Relaxed structures from a DFT study of Sc in place of Ga paired with Sc in place of Ga at the 180° domain wall on (10-10) in wurtzite GaN

They can include metastable forms and reference structures, such as a clean host or a free molecule. Learned potentials proposed many of the starting structures, and made any amorphous part.

The defect with the wall at one place (Ga106N108Sc2), relaxed in r2SCAN+rVV10:
216
Lattice="10.3488 0 0 0 9.5308 0 0.0003 1.5883 24.8542" pbc="T T T"
N 2.849 2.294 0.973
Ga 4.828 2.294 0.982
N 8.024 2.294 0.978
Ga 10.003 2.294 0.988
N 2.849 5.471 0.977
Ga 4.829 5.471 0.987
N 8.024 5.471 0.988
Ga 10.003 5.471 0.999
N 2.849 8.648 0.973
Ga 4.828 8.648 0.983
N 8.024 8.648 0.979
Ga 10.003 8.649 0.988
Ga 2.221 0.706 1.849
N 0.282 0.706 1.869
N 5.456 0.706 1.865
Ga 7.395 0.706 1.851
N 0.283 3.88 1.872
Ga 2.222 3.882 1.851
N 5.455 3.881 1.867
Ga 7.394 3.881 1.854
N 0.283 7.062 1.873
Ga 2.222 7.061 1.851
N 5.455 7.061 1.867
Ga 7.394 7.061 1.855
N 2.859 0.706 3.692
Ga 4.805 0.706 3.702
N 8.034 0.707 3.693
Ga 9.98 0.706 3.705
N 2.86 3.882 3.693
Ga 4.805 3.882 3.704
N 8.034 3.881 3.695
Ga 9.98 3.881 3.707
N 2.859 7.06 3.694
Ga 4.805 7.06 3.704
N 8.034 7.061 3.696
Ga 9.98 7.061 3.707
N 0.273 2.293 4.61
Ga 2.218 2.294 4.598
N 5.446 2.294 4.608
Ga 7.392 2.294 4.598
N 0.272 5.471 4.608
Ga 2.218 5.471 4.596
N 5.447 5.471 4.606
Ga 7.392 5.47 4.595
N 0.273 8.65 4.609
Ga 2.218 8.649 4.596
N 5.446 8.649 4.606
Ga 7.392 8.65 4.596
N 2.869 2.294 6.435
N 8.044 2.294 6.433
N 2.869 5.47 6.433
Ga 4.808 5.47 6.448
N 8.044 5.469 6.43
Ga 9.983 5.47 6.449
N 2.869 8.65 6.433
Ga 4.807 8.65 6.448
Ga 9.983 8.65 6.45
N 8.044 8.651 6.431
Ga 4.808 2.294 6.451
Ga 9.983 2.294 6.452
N 0.263 0.706 7.327
Ga 2.242 0.706 7.318
N 5.436 0.706 7.326
Ga 7.415 0.706 7.315
N 0.263 3.883 7.326
Ga 2.242 3.882 7.317
N 5.436 3.883 7.325
Ga 7.415 3.882 7.314
N 0.265 7.06 7.319
Ga 2.244 7.06 7.313
N 5.434 7.06 7.319
Ga 7.413 7.06 7.304
N 7.484 7.06 9.237
Ga 0.331 0.706 9.266
N 2.31 0.706 9.26
Ga 5.505 0.705 9.267
N 7.484 0.706 9.254
Ga 0.331 3.883 9.266
N 2.31 3.883 9.259
Ga 5.505 3.883 9.266
N 7.484 3.882 9.254
Ga 0.334 7.06 9.257
N 2.311 7.06 9.254
Ga 5.506 7.06 9.259
Ga 2.937 2.294 10.137
Ga 8.11 2.294 10.131
N 10.05 2.294 10.147
Ga 2.938 5.473 10.133
N 4.877 5.474 10.146
Ga 8.113 5.478 10.116
N 10.053 5.475 10.141
Ga 2.938 8.646 10.133
N 4.877 8.645 10.146
Ga 8.113 8.641 10.116
N 10.053 8.644 10.141
N 4.878 2.294 10.152
N 7.473 5.487 11.948
N 7.473 8.632 11.948
Ga 0.351 2.294 11.982
N 2.296 2.294 11.979
Ga 5.531 2.294 11.987
N 7.479 2.294 11.979
Ga 0.357 5.482 11.974
N 2.301 5.477 11.977
Ga 5.53 5.476 11.98
Ga 0.357 8.638 11.974
N 2.301 8.642 11.977
Ga 5.53 8.643 11.98
Ga 2.934 3.885 12.885
N 4.879 3.886 12.883
Ga 8.112 3.91 12.86
N 10.065 3.897 12.874
Ga 2.939 7.06 12.898
N 4.89 7.06 12.903
Ga 8.107 7.06 12.89
N 10.059 7.06 12.899
Ga 2.934 10.234 12.885
N 4.878 10.233 12.883
Ga 8.112 10.21 12.86
N 10.065 10.223 12.874
Ga 0.368 3.895 14.704
N 2.323 3.885 14.731
Ga 5.508 3.92 14.714
N 7.436 3.995 14.66
Ga 0.351 7.059 14.735
N 2.297 7.059 14.734
Ga 5.528 7.059 14.74
N 7.476 7.059 14.73
N 7.436 10.124 14.659
Ga 0.368 10.225 14.704
N 2.323 10.235 14.731
Ga 5.508 10.2 14.714
Ga 2.982 2.294 15.646
Sc 8.023 2.294 15.63
N 10.081 2.294 15.554
N 4.957 2.294 15.653
Ga 2.933 5.477 15.66
N 4.877 5.482 15.665
Ga 8.116 5.493 15.651
N 10.07 5.469 15.659
Ga 2.933 8.642 15.66
N 4.876 8.637 15.665
Ga 8.116 8.626 15.651
N 10.07 8.65 15.659
Sc 0.34 2.294 17.509
N 2.409 2.294 17.494
Ga 5.521 2.294 17.535
Ga 0.348 5.491 17.506
N 2.3 5.472 17.497
Ga 5.526 5.478 17.496
N 7.472 5.477 17.491
Ga 0.348 8.628 17.506
N 2.3 8.647 17.497
Ga 5.526 8.641 17.496
N 7.472 8.642 17.491
N 7.476 2.294 17.623
Ga 2.963 3.895 18.424
N 4.905 3.898 18.432
Ga 2.939 7.059 18.418
N 4.887 7.06 18.422
Ga 8.114 7.059 18.42
N 10.06 7.06 18.426
Ga 2.963 10.224 18.424
N 4.905 10.221 18.432
Ga 8.095 3.918 18.471
N 10.029 3.976 18.486
N 10.029 10.144 18.486
Ga 8.095 10.201 18.471
Ga 0.348 3.906 20.292
N 2.301 3.886 20.257
Ga 5.524 3.888 20.274
N 7.468 3.897 20.299
Ga 0.347 7.06 20.265
N 2.298 7.06 20.253
Ga 5.524 7.06 20.259
N 7.476 7.06 20.258
Ga 0.348 10.213 20.292
N 2.301 10.233 20.257
Ga 5.525 10.231 20.274
N 7.468 10.222 20.299
Ga 2.94 2.294 21.165
N 4.885 2.294 21.175
Ga 8.117 2.294 21.177
N 10.064 2.294 21.179
Ga 2.942 5.475 21.169
N 4.885 5.477 21.18
Ga 8.119 5.482 21.188
N 10.063 5.487 21.206
Ga 2.942 8.644 21.169
N 4.885 8.642 21.18
Ga 8.119 8.637 21.189
N 10.063 8.633 21.206
Ga 0.349 2.294 23.025
N 2.29 2.294 23.002
Ga 5.524 2.294 23.019
N 7.464 2.294 23.012
Ga 0.353 5.477 23.039
N 2.292 5.473 23.006
Ga 5.524 5.474 23.023
N 7.463 5.477 23.019
Ga 0.353 8.642 23.039
N 2.292 8.647 23.006
Ga 5.524 8.646 23.023
N 7.463 8.642 23.019
Ga 2.919 3.882 23.886
N 4.897 3.882 23.895
Ga 8.092 3.883 23.893
N 10.072 3.882 23.902
Ga 2.92 7.06 23.891
N 4.896 7.06 23.901
Ga 8.093 7.06 23.906
N 10.073 7.06 23.919
Ga 2.919 10.237 23.886
N 4.897 10.237 23.896
Ga 8.092 10.236 23.893
N 10.072 10.237 23.903

The defect with the wall at one place (Ga106N108Sc2), relaxed in r2SCAN+rVV10:
216
Lattice="10.3488 0 0 0 9.5308 0 0.0003 1.5883 24.8542" pbc="T T T"
N 8.032 2.294 0.941
N 2.86 2.294 0.959
Ga 4.836 2.294 0.969
Ga 10.012 2.294 0.954
N 2.86 5.471 0.965
Ga 4.837 5.471 0.974
N 8.033 5.471 0.958
Ga 10.013 5.47 0.967
N 2.86 8.648 0.964
Ga 4.837 8.647 0.974
N 8.033 8.647 0.958
Ga 10.013 8.649 0.967
N 0.293 0.711 1.841
Ga 2.233 0.708 1.837
Ga 7.404 0.711 1.821
N 0.293 3.877 1.841
Ga 2.233 3.88 1.837
Ga 7.404 3.876 1.821
N 0.292 7.059 1.848
Ga 2.232 7.059 1.841
Ga 7.407 7.059 1.836
N 5.465 0.707 1.854
N 5.464 3.881 1.855
N 5.467 7.059 1.859
N 2.871 0.711 3.68
Ga 4.815 0.709 3.691
N 8.042 0.721 3.654
Ga 9.986 0.717 3.671
N 2.871 3.877 3.68
Ga 4.815 3.878 3.691
N 8.042 3.867 3.654
Ga 9.986 3.871 3.671
N 2.871 7.059 3.685
Ga 4.816 7.059 3.695
N 8.041 7.059 3.681
Ga 9.989 7.059 3.683
N 0.281 2.294 4.603
Ga 2.232 2.294 4.601
N 5.459 2.294 4.607
Ga 7.41 2.294 4.595
Ga 7.408 5.447 4.568
N 0.288 5.457 4.561
Ga 2.232 5.465 4.586
N 5.455 5.468 4.604
N 0.288 8.662 4.561
Ga 2.232 8.653 4.586
N 5.455 8.651 4.604
Ga 7.408 8.671 4.568
N 2.869 2.294 6.439
Ga 4.817 2.294 6.442
N 8.045 2.294 6.434
Ga 9.992 2.294 6.441
N 8.076 5.378 6.374
Ga 10.01 5.436 6.389
N 2.851 5.455 6.428
Ga 4.794 5.458 6.436
N 2.851 8.664 6.428
Ga 4.794 8.661 6.436
N 8.076 8.741 6.374
Ga 10.01 8.683 6.389
N 0.28 7.059 7.237
Ga 2.235 7.059 7.325
N 0.284 0.711 7.369
Ga 2.23 0.713 7.364
N 5.456 0.706 7.363
Ga 7.408 0.726 7.354
N 0.284 3.877 7.369
Ga 2.23 3.875 7.364
N 5.456 3.882 7.363
Ga 7.408 3.863 7.354
N 5.347 7.059 7.367
Sc 7.417 7.059 7.351
N 2.88 0.716 9.195
Ga 4.824 0.711 9.201
N 8.035 0.703 9.201
Ga 9.989 0.727 9.21
N 2.88 3.872 9.195
Ga 4.824 3.877 9.2
N 8.035 3.885 9.201
Ga 9.989 3.861 9.209
N 2.799 7.059 9.207
Ga 4.774 7.059 9.214
Sc 10.083 7.059 9.23
N 8.024 7.059 9.306
N 0.28 2.294 10.13
Ga 2.228 2.294 10.12
N 5.46 2.294 10.126
Ga 7.406 2.294 10.126
Ga 2.248 5.434 10.146
N 5.434 5.469 10.129
N 5.434 8.65 10.129
Ga 2.248 8.685 10.146
N 0.32 5.359 10.201
Ga 7.389 5.458 10.157
Ga 7.389 8.66 10.157
N 0.32 8.76 10.201
N 2.867 2.294 11.957
Ga 4.817 2.294 11.962
N 8.046 2.294 11.961
Ga 9.999 2.294 11.971
Ga 9.993 5.444 12
N 2.878 5.468 11.978
Ga 4.822 5.468 11.975
N 8.04 5.457 11.986
N 2.878 8.651 11.978
Ga 4.822 8.65 11.975
N 8.04 8.662 11.986
Ga 9.993 8.675 12
N 0.283 3.866 12.913
Ga 2.226 3.878 12.88
N 5.455 3.877 12.884
Ga 7.399 3.872 12.886
N 0.278 7.059 12.882
Ga 2.225 7.059 12.873
N 5.461 7.059 12.881
Ga 7.405 7.059 12.878
Ga 2.226 10.241 12.88
N 5.455 10.242 12.883
Ga 7.399 10.247 12.886
N 0.283 10.253 12.913
N 2.88 3.88 14.714
Ga 4.819 3.881 14.727
N 8.052 3.878 14.719
Ga 9.992 3.876 14.744
N 2.878 7.059 14.709
Ga 4.819 7.059 14.723
N 8.055 7.059 14.713
Ga 9.995 7.059 14.729
N 2.88 10.239 14.714
Ga 4.819 10.238 14.727
N 8.052 10.241 14.719
Ga 9.992 10.243 14.744
N 0.273 2.294 15.623
Ga 2.251 2.294 15.602
N 5.445 2.294 15.607
Ga 7.423 2.294 15.604
N 0.272 5.471 15.606
Ga 2.251 5.47 15.594
N 5.446 5.471 15.601
Ga 7.425 5.471 15.595
N 0.272 8.647 15.606
Ga 2.251 8.648 15.594
N 5.446 8.648 15.601
Ga 7.425 8.648 15.594
N 2.322 2.294 17.541
Ga 5.512 2.294 17.548
N 7.491 2.294 17.541
Ga 0.341 5.471 17.546
N 2.32 5.471 17.535
Ga 5.514 5.471 17.543
N 7.493 5.471 17.534
Ga 0.341 8.647 17.546
N 2.32 8.648 17.534
Ga 5.514 8.647 17.542
N 7.493 8.648 17.534
Ga 0.343 2.294 17.557
Ga 2.948 3.884 18.413
N 4.887 3.884 18.427
Ga 8.121 3.883 18.411
N 10.061 3.885 18.43
Ga 2.948 7.059 18.41
N 4.887 7.059 18.425
Ga 8.121 7.059 18.408
N 10.061 7.059 18.427
Ga 2.948 10.235 18.412
N 4.887 10.234 18.427
Ga 8.121 10.235 18.41
N 10.061 10.234 18.429
N 7.483 7.06 20.25
Ga 0.363 3.883 20.265
N 2.309 3.883 20.254
Ga 5.538 3.883 20.264
N 7.483 3.883 20.253
Ga 0.363 7.06 20.262
N 2.309 7.06 20.252
Ga 5.537 7.06 20.262
Ga 0.364 10.234 20.264
N 2.309 10.235 20.254
Ga 5.538 10.235 20.264
N 7.483 10.235 20.252
Ga 2.951 2.293 21.156
N 4.896 2.293 21.166
Ga 8.125 2.293 21.153
N 10.071 2.293 21.164
Ga 2.951 5.472 21.157
N 4.896 5.472 21.167
Ga 8.125 5.473 21.153
N 10.071 5.473 21.165
Ga 2.951 8.647 21.158
N 4.896 8.647 21.168
Ga 8.125 8.647 21.155
N 10.071 8.647 21.168
Ga 0.361 2.292 23.005
N 2.301 2.293 22.993
Ga 5.534 2.293 23.009
N 7.473 2.291 22.987
Ga 0.361 5.473 23.006
N 2.301 5.472 22.993
Ga 5.534 5.472 23.009
N 7.473 5.473 22.988
Ga 0.361 8.647 23.009
N 2.3 8.647 22.995
Ga 5.534 8.647 23.011
N 7.473 8.647 22.991
Ga 2.927 3.882 23.873
N 4.907 3.882 23.883
Ga 8.102 3.882 23.861
N 10.081 3.882 23.872
Ga 2.928 7.059 23.878
N 4.907 7.059 23.888
Ga 8.102 7.06 23.872
N 10.081 7.059 23.882
Ga 2.927 10.236 23.877
N 4.907 10.236 23.887
Ga 8.102 10.235 23.871
N 10.081 10.236 23.881

The defect with the wall at one place (Ga106N108Sc2), relaxed in r2SCAN+rVV10:
216
Lattice="10.3488 0 0 0 9.5308 0 0.0003 1.5883 24.8542" pbc="T T T"
N 2.847 2.294 0.96
Ga 4.825 2.294 0.969
N 8.021 2.293 0.959
Ga 10 2.294 0.971
N 2.847 5.473 0.961
Ga 4.825 5.473 0.969
N 8.021 5.474 0.959
Ga 10 5.473 0.972
N 2.847 8.649 0.963
Ga 4.826 8.649 0.972
N 8.021 8.648 0.963
Ga 10 8.648 0.974
Ga 2.218 0.707 1.837
Ga 7.392 0.706 1.836
N 0.28 3.883 1.849
Ga 2.218 3.883 1.833
N 5.453 3.883 1.848
Ga 7.392 3.883 1.826
Ga 2.218 7.06 1.837
Ga 7.392 7.061 1.836
N 0.279 0.706 1.856
N 5.453 0.707 1.853
N 0.279 7.06 1.856
N 5.453 7.06 1.853
N 2.855 0.707 3.681
Ga 4.801 0.707 3.689
N 8.03 0.707 3.678
Ga 9.975 0.707 3.692
N 2.856 3.883 3.675
Ga 4.8 3.883 3.683
N 8.032 3.883 3.663
Ga 9.977 3.883 3.684
N 2.855 7.06 3.681
Ga 4.801 7.059 3.689
N 8.03 7.06 3.679
Ga 9.975 7.06 3.693
N 0.269 2.298 4.591
Ga 2.214 2.297 4.582
N 5.442 2.298 4.591
Ga 7.389 2.302 4.57
N 0.269 5.468 4.591
Ga 2.214 5.469 4.582
N 5.442 5.468 4.591
Ga 7.389 5.465 4.57
N 0.263 8.649 4.599
Ga 2.208 8.649 4.582
N 5.445 8.649 4.589
Ga 7.391 8.649 4.583
N 2.864 2.303 6.419
Ga 4.801 2.305 6.432
N 8.042 2.309 6.399
Ga 9.981 2.3 6.433
N 2.864 5.464 6.419
Ga 4.801 5.462 6.432
N 8.042 5.458 6.399
Ga 9.981 5.467 6.433
N 2.859 8.649 6.416
Ga 4.794 8.649 6.425
N 8.035 8.649 6.429
Ga 9.98 8.649 6.449
N 0.273 0.717 7.303
Ga 2.252 0.71 7.302
N 5.41 0.706 7.299
Ga 7.39 0.733 7.27
N 0.255 3.883 7.327
Ga 2.235 3.883 7.313
N 5.437 3.883 7.326
Ga 7.418 3.883 7.312
Ga 7.39 7.034 7.27
N 0.273 7.05 7.303
Ga 2.252 7.057 7.301
N 5.41 7.06 7.299
Ga 0.349 0.721 9.238
N 2.339 0.708 9.247
Ga 5.487 0.74 9.24
N 7.448 0.819 9.186
N 7.448 6.948 9.186
Ga 0.349 7.046 9.238
Ga 5.487 7.027 9.24
N 2.339 7.059 9.247
Ga 0.331 3.883 9.27
N 2.306 3.883 9.257
Ga 5.51 3.883 9.27
N 7.488 3.884 9.256
Ga 2.934 2.3 10.144
Ga 8.118 2.318 10.142
Ga 8.118 5.449 10.142
Ga 2.934 5.467 10.144
Ga 2.982 8.649 10.13
Sc 8.028 8.649 10.116
N 10.079 8.649 10.054
N 4.87 2.305 10.165
N 10.063 2.293 10.165
N 4.87 5.462 10.165
N 10.063 5.474 10.165
N 4.947 8.649 10.153
Ga 0.356 2.314 12.013
N 2.304 2.295 11.992
Ga 5.533 2.301 11.998
N 7.476 2.3 11.99
Ga 0.356 5.452 12.013
N 2.304 5.471 11.992
Ga 5.533 5.465 11.998
N 7.476 5.466 11.99
Sc 0.345 8.648 12.012
N 2.41 8.649 11.988
Ga 5.528 8.649 12.036
N 7.479 8.649 12.118
Ga 2.941 3.883 12.912
N 4.89 3.883 12.917
Ga 8.114 3.883 12.917
N 10.063 3.883 12.925
Ga 2.964 7.049 12.919
N 4.908 7.045 12.928
Ga 2.964 10.249 12.919
N 4.907 10.252 12.928
Ga 8.096 7.026 12.967
N 10.032 6.968 12.984
Ga 8.096 10.271 12.967
N 10.032 10.329 12.984
N 2.302 3.883 14.749
Ga 0.352 3.883 14.762
Ga 5.529 3.883 14.754
N 7.479 3.883 14.755
Ga 0.354 7.037 14.788
N 7.472 7.046 14.796
N 2.306 7.057 14.753
Ga 5.53 7.055 14.769
N 2.306 10.24 14.753
Ga 5.53 10.243 14.769
Ga 0.354 10.26 14.789
N 7.472 10.251 14.796
Ga 2.941 2.299 15.673
N 4.888 2.301 15.676
Ga 8.118 2.305 15.692
N 10.066 2.31 15.702
Ga 2.941 5.468 15.673
N 4.888 5.466 15.676
Ga 8.118 5.461 15.692
N 10.066 5.456 15.702
Ga 2.94 8.649 15.669
N 4.888 8.649 15.671
Ga 8.116 8.649 15.681
N 10.067 8.649 15.676
Ga 0.356 2.301 17.526
N 2.304 2.296 17.508
Ga 5.527 2.297 17.51
N 7.475 2.3 17.52
Ga 0.356 5.465 17.526
N 2.304 5.47 17.508
Ga 5.527 5.469 17.51
N 7.475 5.466 17.52
Ga 0.353 8.649 17.512
N 2.302 8.649 17.504
Ga 5.528 8.649 17.506
N 7.477 8.649 17.514
Ga 2.943 3.883 18.424
N 4.889 3.883 18.426
Ga 8.116 3.883 18.436
N 10.063 3.883 18.441
Ga 2.942 7.061 18.419
N 4.89 7.06 18.42
Ga 8.115 7.059 18.424
N 10.064 7.06 18.426
Ga 2.942 10.237 18.418
N 4.89 10.237 18.419
Ga 8.115 10.238 18.424
N 10.064 10.237 18.425
Ga 0.352 3.883 20.269
N 2.301 3.883 20.256
Ga 5.525 3.883 20.26
N 7.474 3.883 20.264
Ga 0.351 7.061 20.26
N 2.301 7.06 20.252
Ga 5.526 7.06 20.255
N 7.475 7.06 20.256
Ga 0.351 10.236 20.259
N 2.301 10.237 20.251
Ga 5.526 10.237 20.255
N 7.475 10.237 20.256
Ga 2.944 2.293 21.16
N 4.888 2.293 21.168
Ga 8.118 2.293 21.164
N 10.063 2.292 21.173
Ga 2.944 5.473 21.16
N 4.888 5.473 21.168
Ga 8.118 5.473 21.164
N 10.062 5.474 21.173
Ga 2.944 8.649 21.159
N 4.888 8.649 21.166
Ga 8.117 8.649 21.161
N 10.062 8.649 21.17
Ga 0.35 2.293 23.013
N 2.289 2.294 22.994
Ga 5.524 2.294 23.009
N 7.463 2.293 22.996
Ga 0.35 5.473 23.013
N 2.289 5.472 22.994
Ga 5.524 5.472 23.009
N 7.463 5.472 22.997
Ga 0.35 8.649 23.011
N 2.289 8.649 22.992
Ga 5.524 8.649 23.008
N 7.463 8.649 22.994
Ga 2.917 3.883 23.875
N 4.895 3.883 23.883
Ga 8.092 3.882 23.875
N 10.071 3.883 23.886
Ga 2.917 7.061 23.875
N 4.895 7.061 23.884
Ga 8.092 7.062 23.875
N 10.071 7.061 23.887
Ga 2.917 10.237 23.877
N 4.895 10.236 23.886
Ga 8.092 10.236 23.878
N 10.07 10.236 23.889

The defect with the wall at one place (Ga106N108Sc2), relaxed in r2SCAN+rVV10:
216
Lattice="10.3488 0 0 0 9.5308 0 0.0003 1.5883 24.8542" pbc="T T T"
N 2.851 2.293 0.963
Ga 4.829 2.293 0.972
N 8.025 2.292 0.958
Ga 10.004 2.293 0.967
N 2.851 5.473 0.963
Ga 4.829 5.473 0.972
N 8.025 5.474 0.958
Ga 10.004 5.473 0.967
N 2.851 8.648 0.964
Ga 4.83 8.648 0.973
N 8.026 8.648 0.962
Ga 10.005 8.648 0.971
Ga 2.224 0.706 1.84
Ga 7.398 0.705 1.836
N 0.286 3.883 1.842
Ga 2.224 3.883 1.836
Ga 7.396 3.883 1.825
Ga 2.224 7.06 1.841
Ga 7.397 7.061 1.837
N 0.284 0.706 1.851
N 5.458 0.706 1.856
N 5.457 3.883 1.853
N 0.284 7.06 1.851
N 5.458 7.06 1.857
N 2.861 0.706 3.683
Ga 4.806 0.706 3.692
N 8.036 0.706 3.677
Ga 9.981 0.707 3.685
N 2.862 3.883 3.678
Ga 4.805 3.883 3.688
N 8.036 3.883 3.659
Ga 9.981 3.883 3.672
N 2.861 7.06 3.683
Ga 4.806 7.06 3.693
N 8.036 7.06 3.677
Ga 9.981 7.059 3.685
N 0.278 2.301 4.58
Ga 2.226 2.296 4.591
N 5.447 2.296 4.598
Ga 7.396 2.301 4.573
N 0.278 5.465 4.58
Ga 2.226 5.469 4.591
N 5.447 5.47 4.598
Ga 7.396 5.464 4.573
N 0.275 8.648 4.588
Ga 2.224 8.648 4.593
N 5.451 8.648 4.6
Ga 7.401 8.648 4.59
N 2.865 2.3 6.428
Ga 4.813 2.298 6.436
N 8.036 2.31 6.397
Ga 9.984 2.307 6.409
N 2.865 5.466 6.428
Ga 4.813 5.468 6.436
N 8.036 5.455 6.397
Ga 9.984 5.459 6.41
N 2.867 8.648 6.429
Ga 4.814 8.648 6.437
N 8.035 8.648 6.429
Ga 9.988 8.648 6.423
N 0.288 0.721 7.299
Ga 2.228 0.709 7.33
Ga 7.39 0.731 7.307
N 0.27 3.883 7.349
Ga 2.217 3.883 7.341
Ga 7.4 3.883 7.335
N 0.288 7.045 7.299
Ga 7.39 7.035 7.307
Ga 2.228 7.057 7.33
N 5.442 0.708 7.355
N 5.453 3.883 7.355
N 5.442 7.058 7.355
N 8.073 0.819 9.103
Ga 9.999 0.758 9.123
N 8.074 6.946 9.103
Ga 9.999 7.007 9.123
N 2.859 0.703 9.179
Ga 4.807 0.702 9.206
N 2.872 3.883 9.178
Ga 4.809 3.883 9.195
N 8.046 3.883 9.178
Ga 9.986 3.883 9.198
N 2.859 7.062 9.179
Ga 4.807 7.063 9.206
N 0.197 8.648 9.959
N 0.277 2.3 10.085
Ga 2.251 2.298 10.074
N 5.428 2.296 10.086
Ga 7.41 2.318 10.067
Ga 7.409 5.448 10.067
N 0.277 5.466 10.085
Ga 2.251 5.468 10.074
N 5.428 5.47 10.086
Ga 2.215 8.648 10.059
N 5.426 8.648 10.106
Sc 7.527 8.648 10.087
Ga 0.338 2.318 12.037
N 2.32 2.296 12.018
Ga 5.496 2.298 12.03
N 7.47 2.3 12.019
Ga 0.338 5.448 12.037
N 2.32 5.47 12.018
Ga 5.496 5.468 12.03
N 7.47 5.466 12.019
Sc 0.22 8.648 12.016
N 2.321 8.648 11.998
Ga 5.532 8.648 12.044
N 7.551 8.648 12.144
Ga 2.938 3.883 12.909
N 4.876 3.883 12.926
Ga 8.11 3.883 12.906
N 10.05 3.883 12.926
Ga 2.94 7.063 12.898
N 4.888 7.062 12.925
Ga 2.941 10.233 12.898
N 4.888 10.234 12.925
N 10.022 6.946 13.001
Ga 8.097 7.007 12.98
Ga 8.097 10.289 12.98
N 10.022 10.35 13.001
N 2.294 3.883 14.749
N 2.305 7.058 14.749
N 2.305 10.238 14.749
Ga 0.347 3.883 14.767
Ga 5.53 3.883 14.762
N 7.477 3.883 14.755
Ga 0.358 7.035 14.796
N 7.459 7.045 14.804
Ga 5.519 7.057 14.773
Ga 5.519 10.24 14.773
Ga 0.358 10.262 14.796
N 7.459 10.252 14.804
Ga 2.934 2.298 15.668
N 4.882 2.3 15.675
Ga 8.112 2.307 15.695
N 10.06 2.31 15.706
Ga 2.934 5.467 15.668
N 4.882 5.466 15.675
Ga 8.112 5.459 15.695
N 10.06 5.455 15.706
Ga 2.932 8.648 15.668
N 4.88 8.648 15.675
Ga 8.108 8.648 15.682
N 10.061 8.648 15.674
Ga 0.352 2.301 17.528
N 2.3 2.295 17.506
Ga 5.522 2.296 17.51
N 7.47 2.301 17.523
Ga 0.352 5.464 17.528
N 2.3 5.47 17.506
Ga 5.522 5.469 17.511
N 7.47 5.465 17.523
Ga 0.348 8.648 17.512
N 2.297 8.648 17.503
Ga 5.524 8.648 17.508
N 7.473 8.648 17.516
Ga 2.939 3.883 18.422
N 4.885 3.883 18.425
Ga 8.112 3.883 18.438
N 10.059 3.883 18.443
Ga 2.938 7.06 18.418
N 4.885 7.06 18.421
Ga 8.111 7.059 18.425
N 10.06 7.06 18.426
Ga 2.937 10.236 18.418
N 4.885 10.236 18.42
Ga 8.111 10.238 18.424
N 10.06 10.236 18.426
Ga 0.351 3.883 20.27
N 2.299 3.883 20.256
Ga 5.523 3.883 20.26
N 7.471 3.883 20.266
Ga 0.349 7.061 20.259
N 2.299 7.06 20.252
Ga 5.523 7.06 20.256
N 7.472 7.06 20.257
Ga 0.349 10.236 20.259
N 2.299 10.237 20.252
Ga 5.523 10.237 20.256
N 7.472 10.237 20.257
Ga 2.942 2.293 21.16
N 4.886 2.293 21.169
Ga 8.116 2.292 21.164
N 10.061 2.292 21.172
Ga 2.942 5.472 21.16
N 4.886 5.472 21.169
Ga 8.116 5.473 21.165
N 10.061 5.474 21.172
Ga 2.942 8.648 21.159
N 4.887 8.648 21.167
Ga 8.116 8.649 21.161
N 10.061 8.649 21.169
Ga 0.351 2.292 23.011
N 2.291 2.293 22.995
Ga 5.524 2.293 23.01
N 7.463 2.293 22.996
Ga 0.351 5.472 23.011
N 2.291 5.472 22.995
Ga 5.524 5.472 23.01
N 7.463 5.472 22.997
Ga 0.351 8.649 23.009
N 2.291 8.649 22.994
Ga 5.524 8.649 23.009
N 7.463 8.649 22.994
Ga 2.919 3.882 23.877
N 4.897 3.883 23.886
Ga 8.092 3.882 23.874
N 10.071 3.882 23.882
Ga 2.919 7.061 23.877
N 4.897 7.061 23.886
Ga 8.093 7.062 23.875
N 10.071 7.061 23.883
Ga 2.919 10.236 23.878
N 4.897 10.236 23.887
Ga 8.093 10.236 23.877
N 10.072 10.236 23.886
